Relaxed point defects in YO4Au2Ca2Cl (P-3m1)

Each is one defect in a periodic cell, named by the atoms that it adds and removes. Nearby atoms may have rearranged, and its site needn't be the most stable one. Unless it was free, the lattice is the bulk crystal's, which may come from another functional.

Y in place of one O atom (Au14Ca14Cl7O27Y8, charge +4, atomic moments summing to 0.7 μB), loosely relaxed in r2SCAN:
70
Lattice="7.3372 6.3542 0 -1.8343 9.5313 0 0 0 15.3171" pbc="T T T"
Y 3.987 6.549 0.015
Y 0.255 6.434 0.065
Y 3.922 12.781 0.122
O -0.012 8.631 0.783
O 2.169 5.454 0.876
O 1.998 11.83 0.881
O 5.924 5.498 1.03
O 5.729 11.691 0.95
O 4.763 8.342 1.325
Au 1.201 2.898 2.373
Y 6.434 7.458 2.627
Au -0.168 8.564 2.809
Au 1.862 5.47 2.882
Au 1.885 11.635 2.895
Au 5.384 11.628 2.94
Au 5.462 4.924 2.994
Au 3.792 8.444 3.122
O 6.922 8.143 4.575
O 1.575 5.221 4.849
O -0.266 8.409 4.801
O 5.253 11.529 4.933
O 1.617 11.55 4.872
O 5.249 5.113 4.974
O 3.361 8.377 5.049
Ca -0.254 4.015 5.434
Ca -0.267 10.498 5.539
Ca 3.388 4.129 5.672
Ca 1.519 7.321 5.658
Ca 3.426 10.514 5.724
Ca 5.314 13.639 5.672
Ca 5.195 7.252 5.827
Cl 1.585 3.08 7.549
Cl -0.167 6.239 7.645
Cl 7.187 6.279 7.618
Cl 5.344 9.452 7.632
Cl 3.413 6.251 7.717
Cl 1.618 9.457 7.673
Cl 3.47 12.641 7.656
Ca -0.113 2.089 9.666
Ca 5.394 5.26 9.672
Ca 1.734 11.625 9.7
Ca 5.389 11.578 9.671
Ca 1.712 5.295 9.845
Ca -0.086 8.432 9.771
Ca 3.537 8.437 9.774
O 5.385 13.704 10.291
O -0.124 4.18 10.417
O 3.566 4.203 10.401
O 5.401 7.375 10.365
O -0.112 10.581 10.368
O 3.552 10.56 10.419
O 1.729 7.404 10.571
Au 5.604 7.471 12.346
Au -0.042 10.733 12.346
Au 5.516 13.631 12.271
Au 0.035 4.218 12.405
Au 3.833 4.338 12.372
Au 3.647 10.6 12.414
Au 1.936 7.548 12.562
O 5.711 13.566 14.28
O 0.231 4.315 14.44
O 4.133 4.495 14.379
O 5.812 7.577 14.375
O 0.024 10.842 14.387
O 3.74 10.669 14.458
O 2.168 7.672 14.597
Y -1.655 9.347 14.68
Y 2.249 3.496 14.959
Y 5.623 9.759 15.028
Y 1.773 9.786 15.214

Y in place of one O atom (Au14Ca14Cl7O27Y8, charge -2, atomic moments summing to 0.5 μB), relaxed in r2SCAN:
70
Lattice="7.3372 6.3542 0 -1.8343 9.5313 0 0 0 15.3171" pbc="T T T"
Y 3.814 12.663 0.034
Y 0.183 6.303 0.085
Y 1.754 9.613 0.067
Y 5.625 9.478 0.195
O 5.697 5.236 0.575
O 2.09 5.301 0.846
O -0.035 8.395 0.816
O 1.912 11.733 0.777
O 5.662 11.637 0.938
O 4.667 7.895 1.397
Au 0.618 1.819 2.066
Au 2.644 9.042 2.76
Au 1.954 5.319 2.872
Au -0.2 8.505 2.875
Au 1.593 11.763 2.901
Au 3.553 13.799 2.891
Au 5.533 11.63 2.965
Y 5.309 7.462 3.483
O 1.777 5.324 4.895
O 6.824 8.44 4.88
O -0.157 8.474 4.939
O 3.867 8.336 5.007
O 1.575 11.708 5.041
O 5.414 11.656 5.002
O 5.398 5.855 5.108
Ca 3.493 10.571 5.233
Ca -0.334 10.66 5.214
Ca 5.246 13.879 5.331
Ca -0.089 4.21 5.419
Ca 3.704 4.352 5.394
Ca 1.79 7.486 5.367
Ca 5.411 7.572 6.419
Cl 1.709 3.209 7.621
Cl 1.903 9.518 7.648
Cl 3.647 12.809 7.595
Cl -0.006 6.39 7.69
Cl -1.72 9.554 7.735
Cl 3.485 6.349 7.823
Cl 5.469 9.787 7.86
Ca 1.851 11.668 9.538
Ca 0.045 2.177 9.724
Ca 5.479 5.325 9.672
Ca 0.047 8.498 9.658
Ca 1.772 5.329 9.759
Ca 3.628 8.549 9.817
Ca 5.478 11.719 9.795
O 3.638 4.227 10.234
O 5.51 7.463 10.254
O 0.058 10.625 10.311
O 5.51 13.863 10.286
O -0.043 4.271 10.441
O 1.822 7.442 10.467
O 3.622 10.676 10.48
Au 3.718 4.216 12.239
Au 5.637 7.509 12.272
Au 0.054 10.638 12.321
Au 5.612 13.736 12.286
Au 0.02 4.193 12.455
Au 1.935 7.499 12.483
Au 3.697 10.502 12.503
O 3.834 4.236 14.228
O 5.725 7.557 14.271
O 0.029 10.643 14.339
O 5.73 13.57 14.264
O 0.091 4.124 14.475
O 2.059 7.517 14.499
O 3.78 10.348 14.536
Y 2.066 3.268 15.147
Y -1.758 9.352 15.076
Y 3.944 6.366 15.29

Y in place of one Cl atom (Au14Ca14Cl6O28Y8, charge +4), loosely relaxed in r2SCAN:
70
Lattice="7.3372 6.3542 0 -1.8343 9.5313 0 0 0 15.3171" pbc="T T T"
Y 0.021 6.319 0.01
Y 3.649 6.351 0.142
Y 1.823 3.175 0.202
O 0.002 8.466 0.836
O 5.455 11.658 0.806
O 5.524 5.242 0.86
O 1.901 11.6 0.933
O -0.063 2.092 0.96
O 3.642 8.524 0.97
O 1.8 5.326 1.065
Au -0.023 8.516 2.835
Au 5.524 11.354 2.787
Au 5.364 5.352 2.851
Au 2.036 11.702 2.938
Au -0.036 2.117 2.96
Au 3.492 8.573 2.981
Au 1.847 5.33 3.079
Ca 5.373 13.562 4.621
O 5.551 11.37 4.805
O 5.455 5.352 4.882
O -0.2 8.504 4.866
O 0.007 2.092 4.989
O 3.425 8.557 5.023
O 2.052 11.771 4.962
O 1.865 5.329 5.107
Ca 0.137 10.676 5.102
Ca 5.366 7.518 5.174
Ca 1.615 7.463 5.511
Ca 0.044 4.187 5.642
Ca 3.714 4.295 5.686
Ca 3.738 10.602 5.714
Cl 1.806 3.136 7.628
Cl 3.879 12.803 7.614
Cl -0.183 6.457 7.653
Cl 0.954 9.406 7.698
Cl 5.632 9.605 7.717
Cl 4.734 6.27 7.816
Y 5.565 14.973 8.312
Ca 1.816 5.279 9.436
Ca 3.968 8.469 9.587
Ca 1.697 11.516 9.559
Ca 5.353 11.738 9.813
Ca 0.156 2.456 10.12
O 3.543 10.531 10.216
O 5.451 14.121 10.153
O -0.114 10.401 10.326
O 3.292 3.977 10.424
O -0.034 4.657 10.426
O 2.426 7.147 10.385
O 5.784 7.476 10.382
Ca 4.984 5.406 10.704
Ca 0.497 8.305 10.724
Au 3.568 10.54 12.243
Au 5.457 13.887 12.252
Au 0.015 4.468 12.438
Au 2.346 7.11 12.441
Au 5.663 7.586 12.421
Au -0.089 10.625 12.381
Au 3.292 3.991 12.469
O 3.644 10.556 14.247
O 5.503 13.764 14.208
O 0.063 4.21 14.42
O 3.553 4.227 14.439
O 1.897 7.338 14.375
O 5.462 7.424 14.394
O -0.016 10.668 14.373
Y 3.623 12.678 15.198
Y 7.324 6.377 15.301
Y 1.848 9.53 15.255
Y 5.481 9.537 15.276

Y in place of one Cl atom (Au14Ca14Cl6O28Y8, charge -4), loosely relaxed in r2SCAN:
70
Lattice="7.3372 6.3542 0 -1.8343 9.5313 0 0 0 15.3171" pbc="T T T"
Y 3.852 12.733 0.008
Y 3.8 6.319 0.069
Y 0.078 6.419 0.124
O 0.118 2.163 0.738
O 0.19 8.545 0.887
O 3.825 8.481 0.92
O 1.985 11.695 0.918
O 1.974 5.214 0.956
O 5.618 5.313 1.016
O 5.578 11.532 0.986
Au 3.643 8.382 2.932
Au 1.882 11.604 2.91
Au 1.858 5.066 2.974
Au 5.61 5.231 3.024
Au 5.53 11.302 3.003
Au -0.048 7.385 3.065
Au 6.667 8.501 3.121
Ca -0.34 10.225 4.443
O 1.603 11.409 4.907
O 1.741 4.953 4.999
O 3.477 8.252 4.952
O 5.469 11.167 5.037
O 5.539 5.094 5.052
Ca 5.549 13.373 5.386
Ca 1.61 7.176 5.489
Ca 5.445 7.28 5.508
Ca 3.628 4.014 5.57
Ca 3.491 10.366 5.581
Ca -0.004 3.694 5.689
O -0.164 8.521 5.818
O 0.17 1.342 6.287
Cl -0.021 6.02 7.478
Cl 3.559 12.607 7.517
Cl 3.751 6.401 7.657
Cl 2.049 9.449 7.725
Y -0.688 9.524 7.654
Cl 1.958 3.461 7.78
Cl 5.401 9.549 7.765
O 5.66 14.532 9.017
O -0.215 10.554 9.489
Ca 5.395 12.204 9.609
Ca 1.737 5.627 9.669
Ca 5.446 5.454 9.798
Ca 1.623 11.797 9.838
Ca -0.037 2.531 9.865
Ca 3.628 8.721 9.865
O 3.515 4.471 10.313
O -0.182 4.739 10.303
O 5.517 7.605 10.304
O 3.645 10.897 10.287
O 1.655 7.752 10.428
Ca -0.363 8.843 10.865
Au 1.572 2.178 12.235
Au 4.825 13.703 12.173
Au 3.662 4.37 12.343
Au -0.101 4.617 12.334
Au 5.608 7.409 12.328
Au 3.773 10.795 12.309
Au 1.893 7.494 12.422
O 0.072 4.387 14.338
O 5.578 7.325 14.337
O 3.812 10.633 14.318
O 3.84 4.268 14.364
O 1.996 7.35 14.414
O 0.197 10.55 14.401
O 5.636 13.741 14.53
Y 1.912 3.129 15.186
Y 5.665 9.5 15.228
Y -1.588 9.54 15.301
Y 1.911 9.547 15.297

Y in place of one Cl atom (Au14Ca14Cl6O28Y8, charge +3, atomic moments summing to 0.5 μB), loosely relaxed in r2SCAN:
70
Lattice="7.3372 6.3542 0 -1.8343 9.5313 0 0 0 15.3171" pbc="T T T"
Y 3.648 6.383 0.101
Y 1.811 3.199 0.22
O 5.482 11.688 0.788
O 5.516 5.289 0.903
O -0.004 8.479 0.863
O -0.074 2.109 0.962
O 1.781 5.376 1.027
O 3.643 8.529 0.979
O 1.895 11.633 0.969
Au 5.554 11.349 2.758
Au 5.343 5.419 2.902
Au 0.111 8.617 2.867
Au -0.031 2.11 2.964
Au 1.855 5.358 3.037
Au 3.604 8.451 2.993
Au 1.896 11.627 2.979
Ca 5.482 13.635 4.387
O 5.568 11.466 4.778
O -0.09 8.522 4.917
O 0.011 2.119 4.968
O 5.536 5.314 4.951
O 3.585 8.409 5.027
O 1.893 11.643 4.995
O 1.893 5.316 5.056
Ca 5.499 7.45 5.53
Ca 3.73 10.546 5.504
Ca 0.017 10.638 5.548
Ca 0.048 4.215 5.595
Ca 3.727 4.229 5.609
Ca 1.71 7.435 5.558
Cl 1.872 3.206 7.613
Cl -0.075 6.282 7.643
Cl 5.527 9.554 7.595
Cl 3.749 12.505 7.59
Cl 1.274 9.287 7.842
Cl 4.524 6.067 7.909
Y 5.42 14.535 7.983
Ca 3.742 8.501 9.455
Ca 0.022 2.219 9.639
Ca 1.813 5.228 9.628
Ca 1.776 11.655 9.586
Ca 5.412 11.652 9.926
O 5.484 14.131 10.059
O 3.546 10.538 10.27
O -0.039 4.314 10.371
O 2.188 7.247 10.369
O 5.527 7.706 10.434
O -0.036 10.705 10.422
O 3.509 4.115 10.464
Ca 0.393 8.565 10.611
Ca 5.158 5.543 10.71
Au 5.506 13.875 12.192
Au 3.574 10.556 12.29
Au 0.017 4.258 12.391
Au 2.17 7.21 12.401
Au -0.064 10.81 12.446
Au 3.421 4.085 12.49
Au 5.515 7.765 12.451
O 5.495 13.792 14.165
O 3.633 10.59 14.298
O 0.063 4.212 14.401
O 1.888 7.396 14.372
O 5.463 7.448 14.423
O -0.018 10.697 14.445
O 3.563 4.242 14.479
Y 0.024 6.349 15.245
Y 3.619 12.706 15.234
Y 7.325 6.409 15.293
Y 1.839 9.559 15.284
Y 5.483 9.551 15.285

Y in place of one Au atom (Au13Ca14Cl7O28Y8, charge +2), loosely relaxed in r2SCAN:
70
Lattice="7.3372 6.3542 0 -1.8343 9.5313 0 0 0 15.3171" pbc="T T T"
Y 0.021 6.354 0.04
Y 1.853 9.565 0.012
Y 3.691 12.708 0.017
O 5.609 5.374 0.944
O -0.084 8.568 0.915
O 5.515 11.618 0.938
O -0.008 2.077 0.964
O 1.867 5.304 0.959
O 3.781 8.493 0.966
O 1.84 11.665 0.976
Y 6.905 7.679 2.853
Au -0.1 8.625 2.919
Au 5.502 11.598 2.945
Au 5.48 5.206 2.955
Au 1.839 5.305 2.965
Au 3.868 8.438 2.967
Au 1.803 11.641 2.983
O -0.067 1.997 4.792
O -0.025 8.528 4.92
O 1.812 5.281 4.972
O 5.502 5.314 4.964
O 3.749 8.411 4.968
O 1.798 11.632 4.988
O 5.504 11.619 4.953
Ca -0.011 4.166 5.577
Ca 3.652 4.227 5.645
Ca 1.821 7.409 5.593
Ca 3.662 10.568 5.608
Ca 5.512 13.737 5.627
Ca -0.015 10.601 5.733
Ca 5.473 7.369 5.906
Cl 0.01 6.343 7.627
Cl 1.85 9.498 7.642
Cl 3.661 12.703 7.634
Cl 1.8 3.183 7.654
Cl 3.611 6.32 7.697
Cl -1.812 9.493 7.693
Cl 5.511 9.549 7.667
Ca 5.492 5.269 9.746
Ca 0.012 8.454 9.746
Ca 5.502 11.641 9.694
Ca 1.842 11.655 9.691
Ca 0.006 2.119 9.758
Ca 1.827 5.297 9.784
Ca 3.648 8.48 9.752
O 5.493 7.403 10.307
O 0.021 10.585 10.327
O 5.506 13.748 10.336
O -0.016 4.237 10.372
O 3.658 4.217 10.385
O 1.837 7.411 10.42
O 3.666 10.602 10.354
Au 5.489 7.413 12.308
Au 0.054 10.613 12.329
Au 5.51 13.714 12.336
Au 3.683 4.226 12.396
Au 0.006 4.254 12.377
Au 1.841 7.434 12.431
Au 3.656 10.614 12.361
O 5.486 7.422 14.321
O 0.078 10.634 14.347
O 3.709 4.248 14.422
O 0.048 4.274 14.399
O 3.651 10.619 14.386
O 5.524 13.693 14.354
O 1.845 7.451 14.458
Y -1.792 9.504 14.926
Y 5.52 9.564 15.151
Y 1.865 3.198 15.297
Y 3.687 6.369 15.297

Au in place of one O atom (Au15Ca14Cl7O27Y7, charge +1), loosely relaxed in r2SCAN:
70
Lattice="7.3372 6.3542 0 -1.8343 9.5313 0 0 0 15.3171" pbc="T T T"
Y 1.917 3.284 0.013
Y 1.758 9.563 0.032
O 5.451 5.267 0.867
O 1.885 5.423 0.898
O 0 8.355 0.904
O 3.596 8.532 0.921
O 1.859 11.709 0.915
O 5.42 11.785 0.873
Au -0.16 3.394 2.377
Au 0.201 0.928 2.66
Au 5.518 5.255 2.894
Au 1.84 5.389 2.92
Au 0.031 8.332 2.927
Au 3.631 8.488 2.944
Au 1.86 11.709 2.938
Au 5.45 11.8 2.898
O 1.84 5.313 4.928
O 5.535 5.28 4.906
O 0.029 8.439 4.93
O 3.676 8.481 4.949
O 1.856 11.673 4.945
O 5.517 11.684 4.905
O 0.041 2.105 4.986
Ca 0.012 4.189 5.595
Ca 3.684 4.252 5.602
Ca 5.561 7.434 5.551
Ca 0.004 10.604 5.595
Ca 3.687 10.603 5.595
Ca 1.866 7.413 5.652
Ca 5.523 13.777 5.651
Cl 3.675 12.713 7.645
Cl 1.856 3.189 7.679
Cl 0.018 6.345 7.659
Cl 3.705 6.364 7.652
Cl -1.821 9.536 7.682
Cl 1.84 9.548 7.66
Cl 5.506 9.537 7.665
Ca 0.011 2.122 9.729
Ca 1.824 5.295 9.71
Ca 5.51 5.322 9.71
Ca 0.015 8.509 9.716
Ca 3.699 8.467 9.709
Ca 5.519 11.644 9.696
Ca 1.826 11.653 9.717
O 3.676 4.247 10.329
O 1.848 7.422 10.317
O 3.674 10.592 10.327
O 5.516 13.773 10.295
O 0.002 4.231 10.418
O 5.526 7.424 10.448
O 0.001 10.61 10.458
Au 3.64 4.271 12.329
Au 1.84 7.447 12.323
Au 3.643 10.597 12.327
Au 5.503 13.774 12.292
Au -0.007 4.168 12.43
Au 5.583 7.485 12.461
Au -0.082 10.655 12.472
O 3.613 4.314 14.345
O 1.826 7.48 14.334
O 3.579 10.606 14.345
O 5.504 13.749 14.304
O -0.018 4.13 14.47
O 5.614 7.54 14.506
O -0.13 10.69 14.521
Y 0.015 6.33 15.212
Y 3.614 12.748 15.207
Y 5.487 15.751 15.231
Y 3.676 6.456 15.265
Y 5.345 9.656 15.273

Au in place of one O atom (Au15Ca14Cl7O27Y7, charge +3), loosely relaxed in r2SCAN:
70
Lattice="7.3372 6.3542 0 -1.8343 9.5313 0 0 0 15.3171" pbc="T T T"
Y 3.64 12.696 0.054
O -0.013 8.295 0.85
O 1.883 5.268 0.857
O 5.539 5.276 0.911
O 3.582 8.545 0.867
O 5.48 11.618 0.879
O 1.759 11.661 0.886
Au 0.54 0.826 2.929
Au 5.611 5.329 2.926
Au 1.832 5.416 2.877
Au 0.153 8.221 2.863
Au 3.546 8.502 2.874
Au 1.689 11.651 2.9
Au 5.506 11.764 2.885
Au 6.123 9.173 3.149
O 0.047 2.169 4.781
O 5.565 5.347 4.93
O 1.858 5.371 4.884
O 0.088 8.444 4.868
O 3.669 8.494 4.881
O 1.806 11.662 4.902
O 5.543 11.725 4.891
Ca 3.694 4.268 5.547
Ca 0.057 4.307 5.624
Ca 3.684 10.64 5.57
Ca 1.885 7.429 5.701
Ca 5.511 7.438 5.664
Ca 0.044 10.59 5.666
Ca 5.55 13.814 5.654
Cl 0.039 0.047 7.635
Cl 1.839 3.205 7.611
Cl 0.028 6.376 7.649
Cl 3.712 6.367 7.638
Cl 1.862 9.561 7.637
Cl 5.535 9.555 7.604
Cl 3.678 12.733 7.588
Ca 0.019 2.137 9.729
Ca 1.831 5.304 9.733
Ca 5.522 5.323 9.689
Ca 0.035 8.512 9.748
Ca 3.715 8.474 9.726
Ca 1.843 11.666 9.676
Ca 5.527 11.663 9.667
O 3.688 4.251 10.307
O 1.869 7.429 10.332
O 3.69 10.611 10.297
O 5.523 13.784 10.293
O -0.002 4.243 10.424
O 5.545 7.422 10.439
O 0.019 10.631 10.43
Au 3.728 4.269 12.301
Au 1.863 7.414 12.334
Au 3.624 10.634 12.29
Au 5.49 13.715 12.287
Au -0.01 4.128 12.424
Au 5.591 7.453 12.447
Au -0.084 10.634 12.433
O 3.782 4.31 14.322
O 1.852 7.394 14.348
O 3.513 10.653 14.309
O 5.476 13.606 14.303
O -0.019 4.036 14.472
O 5.609 7.472 14.501
O -0.163 10.625 14.482
Y 2.016 3.264 15.047
Y 5.28 9.628 15.05
Y 5.481 15.632 15.087
Y 0.041 6.238 15.185
Y 1.726 9.519 15.235
Y 3.692 6.402 15.301

Au in place of one O atom (Au15Ca14Cl7O27Y7, charge -1), relaxed in r2SCAN:
70
Lattice="7.3372 6.3542 0 -1.8343 9.5313 0 0 0 15.3171" pbc="T T T"
Y 1.747 9.494 0.011
Y 5.359 9.638 0.004
Y 5.505 15.691 0.044
Y 1.888 3.227 0.106
Y 0.008 6.234 0.12
O 5.398 5.196 0.8
O 5.275 11.79 0.847
O 2.002 5.4 0.9
O 0.078 8.293 0.912
O 3.589 8.484 0.89
O 1.875 11.655 0.877
Au -0.141 3.516 2.276
Au 0.229 0.928 2.641
Au 5.455 5.202 2.864
Au 3.619 8.471 2.917
Au 1.864 11.68 2.907
Au 5.3 11.822 2.914
Au 1.947 5.406 2.95
Au 0.091 8.251 2.965
O 5.493 5.258 4.912
O 3.678 8.49 4.931
O 1.852 11.643 4.924
O 5.449 11.683 4.943
O 0.029 2.125 5.048
O 1.88 5.297 4.978
O 0.053 8.369 5.002
Ca 5.557 7.415 5.44
Ca -0.009 4.221 5.465
Ca -0.014 10.561 5.456
Ca 3.685 4.213 5.58
Ca 1.888 7.39 5.627
Ca 3.665 10.59 5.598
Ca 5.497 13.776 5.585
Cl 1.852 3.17 7.677
Cl 0.009 6.332 7.663
Cl 3.727 6.37 7.661
Cl -1.824 9.526 7.687
Cl 1.833 9.543 7.659
Cl 5.506 9.531 7.673
Cl 3.677 12.715 7.66
Ca 0.017 2.123 9.705
Ca 1.825 5.294 9.66
Ca 5.528 5.321 9.721
Ca 0.018 8.502 9.696
Ca 3.709 8.459 9.697
Ca 1.82 11.648 9.688
Ca 5.528 11.645 9.686
O 3.678 4.247 10.28
O 1.852 7.416 10.288
O 3.674 10.592 10.286
O 5.53 13.769 10.311
O 0.013 4.231 10.394
O 0.001 10.603 10.444
O 5.539 7.427 10.452
Au 3.602 4.24 12.284
Au 1.831 7.412 12.306
Au 3.639 10.564 12.291
Au 5.547 13.758 12.322
Au -0.006 4.17 12.418
Au 5.621 7.481 12.476
Au -0.088 10.631 12.47
O 3.534 4.253 14.285
O 1.8 7.405 14.308
O 3.572 10.534 14.297
O 5.564 13.706 14.325
O -0.015 4.119 14.452
O 5.67 7.52 14.514
O -0.148 10.642 14.514
Y 3.588 12.714 15.113
Y 3.69 6.409 15.213

Au in place of one O atom (Au15Ca14Cl7O27Y7, charge -3), relaxed in r2SCAN:
70
Lattice="7.3372 6.3542 0 -1.8343 9.5313 0 0 0 15.3171" pbc="T T T"
Y 1.961 3.332 0.002
Y 0.079 6.308 0.13
Y -1.794 9.391 0.278
O 5.348 11.792 0.836
O 5.392 5.171 0.918
O 2.096 5.466 0.872
O 3.551 8.621 0.858
O 1.862 11.731 0.894
O 0.19 8.349 1.002
Au -0.05 3.45 2.181
Au 0.231 0.905 2.921
Au 2.001 5.405 2.917
Au 3.645 8.535 2.878
Au 1.84 11.7 2.921
Au 5.364 11.768 2.883
Au 5.433 5.192 2.958
Au 0.179 8.258 3.037
O 3.728 8.478 4.902
O 1.847 11.609 4.945
O 5.457 11.664 4.914
O 5.477 5.244 5.003
O 1.885 5.264 4.951
O 0.102 8.337 5.075
O 0.043 2.106 5.203
Ca -0.005 4.213 5.44
Ca 5.565 7.399 5.542
Ca 0.005 10.525 5.545
Ca 3.67 4.18 5.595
Ca 1.949 7.356 5.594
Ca 3.678 10.57 5.58
Ca 5.516 13.761 5.552
Cl -0.005 6.305 7.639
Cl 3.671 6.327 7.601
Cl 5.483 9.581 7.619
Cl 3.673 12.698 7.631
Cl 1.852 3.15 7.682
Cl -1.762 9.446 7.656
Cl 1.841 9.523 7.663
Ca 1.798 5.279 9.643
Ca -0.023 2.094 9.706
Ca 5.521 5.313 9.684
Ca -0.013 8.486 9.748
Ca 1.785 11.647 9.711
Ca 5.5 11.651 9.673
Ca 3.705 8.44 9.76
O 5.538 7.383 10.081
O 3.648 4.247 10.244
O 3.645 10.63 10.234
O 1.802 7.375 10.255
O -0.024 4.232 10.353
O 5.512 13.748 10.359
O -0.016 10.586 10.474
Au 3.656 4.284 12.252
Au 1.777 7.365 12.293
Au 3.583 10.68 12.256
Au 0.001 4.234 12.377
Au 5.556 13.795 12.382
Au -0.093 10.633 12.504
Au 4.69 7.98 12.581
O 3.65 4.343 14.252
O 1.734 7.436 14.311
O 3.519 10.703 14.277
O 0.049 4.231 14.405
O 5.598 13.815 14.395
O -0.149 10.686 14.543
O 5.852 7.569 15.064
Y 5.385 9.648 15.13
Y 3.829 6.548 15.17
Y 1.764 9.553 15.226
Y 3.641 12.773 15.162

Au in place of one O atom (Au15Ca14Cl7O27Y7, charge +2, atomic moments summing to 0.7 μB), loosely relaxed in r2SCAN:
70
Lattice="7.3372 6.3542 0 -1.8343 9.5313 0 0 0 15.3171" pbc="T T T"
Y 1.756 9.582 0.021
O 5.477 5.287 0.889
O 1.903 5.416 0.881
O -0.018 8.392 0.905
O 3.61 8.567 0.914
O 1.847 11.737 0.903
O 5.432 11.768 0.86
Au -0.087 3.418 2.391
Au 5.506 5.248 2.913
Au 1.867 5.375 2.901
Au 0.025 8.367 2.922
Au 3.644 8.489 2.934
Au 1.835 11.706 2.924
Au 5.458 11.758 2.878
Au 0.124 0.934 2.983
O 0.018 2.036 4.893
O 1.835 5.29 4.908
O 5.514 5.267 4.922
O 0.026 8.443 4.927
O 3.676 8.462 4.94
O 1.837 11.649 4.931
O 5.522 11.664 4.883
Ca 0.007 4.191 5.568
Ca 3.671 4.224 5.617
Ca 1.858 7.395 5.643
Ca 5.494 7.391 5.628
Ca 3.682 10.591 5.584
Ca 5.518 13.76 5.649
Ca 0.044 10.568 5.659
Cl 1.821 3.173 7.649
Cl 0.015 6.331 7.638
Cl 5.526 9.521 7.635
Cl 3.672 12.701 7.629
Cl 0.013 0.011 7.669
Cl 3.684 6.35 7.654
Cl 1.85 9.531 7.658
Ca 1.811 5.3 9.721
Ca 5.507 5.319 9.71
Ca 0.018 8.51 9.729
Ca 3.698 8.462 9.725
Ca 5.518 11.65 9.686
Ca 1.826 11.651 9.713
Ca 0.008 2.123 9.757
O 3.667 4.246 10.309
O 1.846 7.422 10.333
O 3.678 10.594 10.313
O 5.515 13.775 10.29
O -0.008 4.235 10.43
O 5.524 7.418 10.46
O 0.003 10.614 10.469
Au 3.661 4.288 12.306
Au 1.841 7.449 12.337
Au 3.64 10.611 12.31
Au 5.504 13.776 12.286
Au -0.009 4.175 12.439
Au 5.591 7.484 12.47
Au -0.086 10.665 12.481
O 3.669 4.356 14.321
O 3.562 10.636 14.327
O 5.509 13.756 14.3
O 1.832 7.493 14.352
O -0.013 4.145 14.483
O 5.63 7.545 14.52
O -0.143 10.701 14.533
Y 1.965 3.319 15.226
Y 0.029 6.347 15.208
Y 5.325 9.677 15.204
Y 3.626 12.763 15.22
Y 5.491 15.736 15.209
Y 3.691 6.483 15.272

Au in place of one O atom (Au15Ca14Cl7O27Y7, charge -2, atomic moments summing to 0.7 μB), relaxed in r2SCAN:
70
Lattice="7.3372 6.3542 0 -1.8343 9.5313 0 0 0 15.3171" pbc="T T T"
Y 0.071 6.334 0.004
Y -1.795 9.393 0.213
O 5.403 11.767 0.833
O 5.413 5.175 0.936
O 2.026 5.455 0.867
O 3.551 8.618 0.871
O 1.86 11.732 0.913
O 0.161 8.341 0.991
Au -0.085 3.396 2.243
Au 0.268 0.914 2.88
Au 1.94 5.39 2.896
Au 3.642 8.522 2.889
Au 1.84 11.7 2.934
Au 5.409 11.765 2.867
Au 5.474 5.221 2.957
Au 0.15 8.283 3.013
O 1.865 5.271 4.923
O 3.713 8.464 4.909
O 5.483 11.662 4.893
O 5.508 5.262 4.986
O 0.08 8.375 5.036
O 1.846 11.625 4.953
O 0.045 2.068 5.114
Ca 0 4.182 5.478
Ca 3.675 4.204 5.59
Ca 1.922 7.363 5.613
Ca 5.557 7.406 5.591
Ca 0.016 10.544 5.613
Ca 3.686 10.572 5.568
Ca 5.524 13.753 5.595
Cl 0.004 6.305 7.631
Cl 3.664 6.318 7.598
Cl 5.498 9.574 7.604
Cl 3.671 12.699 7.62
Cl 1.843 3.157 7.67
Cl -1.767 9.461 7.66
Cl 1.85 9.52 7.658
Ca -0.026 2.093 9.743
Ca 1.801 5.277 9.668
Ca 5.513 5.316 9.694
Ca 5.503 11.648 9.674
Ca 1.791 11.65 9.718
Ca 3.702 8.445 9.753
Ca -0.008 8.49 9.751
O 5.527 7.386 10.106
O 3.649 10.632 10.241
O 3.649 4.246 10.272
O 1.805 7.377 10.259
O 5.512 13.75 10.342
O -0.024 4.234 10.376
O -0.007 10.588 10.478
Au 3.664 4.279 12.278
Au 1.794 7.378 12.293
Au 3.586 10.685 12.261
Au 0.001 4.216 12.394
Au 5.543 13.789 12.357
Au -0.076 10.633 12.503
Au 4.698 7.982 12.575
O 3.665 4.341 14.284
O 1.756 7.461 14.313
O 3.51 10.712 14.287
O 0.045 4.197 14.426
O 5.573 13.811 14.372
O -0.14 10.689 14.544
O 5.835 7.561 15.065
Y 5.364 9.632 15.089
Y 3.819 6.548 15.175
Y 1.771 9.568 15.244
Y 3.648 12.765 15.188
Y 1.967 3.326 15.302
